Relaxed structures from a DFT study of the reaction O-H* + GaEt3 → O-GaEt2* + C2H6 (first ligand exchange) on α-cristobalite SiO2(101) with 4.9 single silanols per nm²

They can include metastable forms and reference structures, such as a clean host or a free molecule. Learned potentials proposed many of the starting structures, and made any amorphous part.

A slab (C4GaH25O64Si32), relaxed in r2SCAN+rVV10 with the first 40 atoms held:
126
Lattice="12.8567 0 0 -2.0524 12.6918 0 0 0 25" pbc="T T F"
H 7.08 2.814 6
H 3.353 5.987 6
H -0.375 9.16 6
H 8.755 12.333 6
H 1.73 0.184 6.474
H 10.859 3.357 6.474
H 7.132 6.53 6.474
H 3.405 9.703 6.474
O 5.86 1.102 7.332
O 2.133 4.275 7.332
O 11.262 7.448 7.332
O 7.535 10.621 7.332
Si 6.589 2.542 7.355
Si 2.862 5.715 7.355
Si -0.866 8.888 7.355
Si 8.264 12.061 7.355
Si 2.254 0.294 7.843
O 9.266 0.518 7.774
Si 11.383 3.467 7.843
O 5.539 3.691 7.774
Si 7.656 6.64 7.843
O 1.812 6.864 7.774
Si 3.929 9.813 7.843
O 10.942 10.037 7.774
O 0 2.816 7.898
O 9.129 5.989 7.898
O 5.402 9.162 7.898
O 1.675 12.335 7.898
Si 5.232 0.017 8.345
O 2.383 1.84 8.29
Si 1.505 3.19 8.345
O 11.512 5.013 8.29
Si 10.634 6.363 8.345
O 7.785 8.186 8.29
Si 6.907 9.536 8.345
O 4.058 11.358 8.29
O 7.806 2.577 8.414
O 4.078 5.75 8.414
O 0.351 8.923 8.414
O 9.48 12.096 8.414
Si 9.104 1.718 8.855
O 10.406 2.674 8.865
Si 5.377 4.892 8.858
O 6.68 5.847 8.865
Si 1.651 8.069 8.858
O 2.957 9.018 8.862
Si 10.78 11.238 8.854
O -0.777 12.196 8.862
O 5.263 0.66 9.819
O 1.511 3.832 9.824
O 10.637 6.994 9.83
O 6.943 10.185 9.817
O 10.586 10.661 10.35
O 8.909 1.142 10.356
O 5.181 4.336 10.365
O 1.462 7.54 10.374
Si 4.545 0.414 11.238
O 0.004 2.213 11.249
O 5.468 8.506 11.199
Si 6.246 9.927 11.237
O 1.695 11.704 11.2
Si 0.822 3.613 11.261
O 9.161 5.356 11.269
Si 9.955 6.77 11.27
O 3.552 1.651 11.536
O 5.208 11.129 11.543
O -0.164 4.849 11.585
O 8.947 7.991 11.593
Si 9.355 1.354 11.9
Si 5.615 4.539 11.914
Si 1.901 7.781 11.919
Si 11.05 10.894 11.887
O 10.826 0.765 12.181
O 7.089 3.95 12.189
O 3.374 7.175 12.186
O -0.343 10.294 12.163
O -1.706 12.468 12.23
O 9.442 2.918 12.279
O 5.713 6.105 12.304
O 2.014 9.337 12.323
O 5.71 0.425 12.372
Si 12.377 1.152 12.384
O 1.981 3.612 12.39
Si 8.641 4.314 12.407
O 11.111 6.8 12.402
Si 4.932 7.512 12.373
O 7.383 9.969 12.385
Si 1.195 10.74 12.431
Si 3.295 2.726 12.721
Si -0.408 5.957 12.745
Si 8.715 9.117 12.738
Si 4.973 12.246 12.685
O 8.298 0.535 12.828
O 4.558 3.735 12.842
O 0.846 6.972 12.845
O 9.977 10.12 12.828
O 5.217 8.268 13.797
O 1.467 11.53 13.793
O -0.221 1.815 13.85
O 8.893 4.985 13.87
H 3.206 0.988 14.121
O 2.94 1.921 14.09
H 6.124 8.195 14.133
H 4.932 10.482 14.085
O 4.636 11.409 14.081
H 0.696 1.779 14.158
H 9.805 4.95 14.191
O -0.753 5.22 14.157
O 8.348 8.401 14.156
H -0.335 4.371 14.338
H 8.772 7.562 14.363
H 5.713 1.703 14.674
H 2.947 8.85 14.927
Ga 2.703 11.357 15.202
H 6.958 0.943 15.66
C 5.949 1.362 15.683
C 2.846 9.499 15.8
C 4.93 0.345 16.204
H 3.941 0.807 16.276
H 5.982 2.251 16.318
H 1.886 9.24 16.258
H 4.962 9.503 16.355
C 3.988 9.257 16.788
H 4.038 8.212 17.104
H 5.193 0.054 17.226
H 3.88 9.866 17.688

A slab (C4GaH25O64Si32), relaxed in r2SCAN+rVV10 with the first 40 atoms held:
126
Lattice="12.8567 0 0 -2.0524 12.6918 0 0 0 25" pbc="T T F"
H 7.08 2.814 6
H 3.353 5.987 6
H -0.375 9.16 6
H 8.755 12.333 6
H 1.73 0.184 6.474
H 10.859 3.357 6.474
H 7.132 6.53 6.474
H 3.405 9.703 6.474
O 5.86 1.102 7.332
O 2.133 4.275 7.332
O 11.262 7.448 7.332
O 7.535 10.621 7.332
Si 6.589 2.542 7.355
Si 2.862 5.715 7.355
Si -0.866 8.888 7.355
Si 8.264 12.061 7.355
Si 2.254 0.295 7.843
O 9.267 0.518 7.774
Si 11.383 3.467 7.843
O 5.539 3.691 7.774
Si 7.656 6.64 7.843
O 1.812 6.864 7.774
Si 3.929 9.813 7.843
O 10.941 10.037 7.774
O 0 2.816 7.898
O 9.129 5.989 7.898
O 5.402 9.162 7.898
O 1.675 12.335 7.898
Si 5.232 0.017 8.345
O 2.383 1.84 8.29
Si 1.505 3.19 8.345
O 11.512 5.013 8.29
Si 10.634 6.363 8.345
O 7.785 8.186 8.29
Si 6.907 9.536 8.345
O 4.058 11.358 8.29
O 7.806 2.577 8.414
O 4.078 5.75 8.414
O 0.351 8.923 8.414
O 9.481 12.096 8.414
Si 9.106 1.721 8.85
O 10.408 2.677 8.863
Si 5.377 4.89 8.852
O 6.679 5.847 8.863
Si 1.649 8.064 8.852
O 2.952 9.018 8.864
Si 10.782 11.238 8.854
O -0.775 12.196 8.863
O 5.257 0.669 9.814
O 1.534 3.832 9.824
O 10.66 7.008 9.822
O 6.884 10.169 9.835
O 8.924 1.151 10.349
O 5.189 4.295 10.342
O 1.437 7.485 10.346
O 10.608 10.672 10.36
O 0.077 2.167 11.231
O 9.181 5.36 11.228
O 1.774 11.673 11.228
Si 4.592 0.411 11.254
Si 0.862 3.584 11.262
Si 9.982 6.769 11.26
O 5.476 8.528 11.319
Si 6.25 9.952 11.306
O 3.549 1.603 11.58
O -0.159 4.788 11.595
O 8.978 7.984 11.596
O 5.243 11.154 11.687
Si 9.398 1.378 11.88
Si 5.661 4.51 11.877
Si 1.928 7.678 11.877
Si 11.082 10.883 11.896
O 10.866 0.761 12.14
O 7.137 3.907 12.131
O 3.393 7.043 12.087
O 9.531 2.947 12.246
O 5.777 6.075 12.235
O -0.298 10.288 12.156
O 2.06 9.242 12.256
O -1.668 12.449 12.278
O 5.749 0.463 12.373
Si 12.412 1.137 12.375
O 2.017 3.593 12.398
Si 8.677 4.312 12.363
O 11.14 6.77 12.391
Si 4.926 7.441 12.393
O 7.449 9.977 12.394
Si 1.259 10.636 12.37
Si 3.34 2.722 12.733
Si -0.395 5.907 12.744
O 8.343 0.624 12.837
O 4.612 3.716 12.824
O 0.875 6.904 12.835
Si 8.758 9.101 12.751
O 10.035 10.092 12.842
Si 5.017 12.307 12.813
O -0.222 1.835 13.835
O 8.9 4.997 13.829
O 1.532 11.321 13.83
O 5.043 8.018 13.9
O 3.015 1.976 14.149
H 2.45 11.249 14.131
H 3.321 1.065 14.232
H 0.685 1.798 14.171
H 9.811 4.975 14.156
O -0.745 5.173 14.157
H 5.918 8.263 14.221
O 8.436 8.377 14.172
H 6.502 2.195 14.314
H -0.398 4.283 14.286
H 8.708 7.459 14.272
O 4.726 11.694 14.263
H 8.683 1.523 15.413
C 6.72 2.449 15.353
H 7.091 3.477 15.355
H 4.112 9.398 15.837
H 5.77 2.446 15.894
C 7.746 1.491 15.974
Ga 5.025 12.349 15.955
H 5.593 9.319 16.771
C 4.536 9.591 16.821
H 7.975 1.778 17.003
C 4.355 11.049 17.245
H 3.288 11.28 17.36
H 4.059 8.91 17.529
H 4.805 11.246 18.221
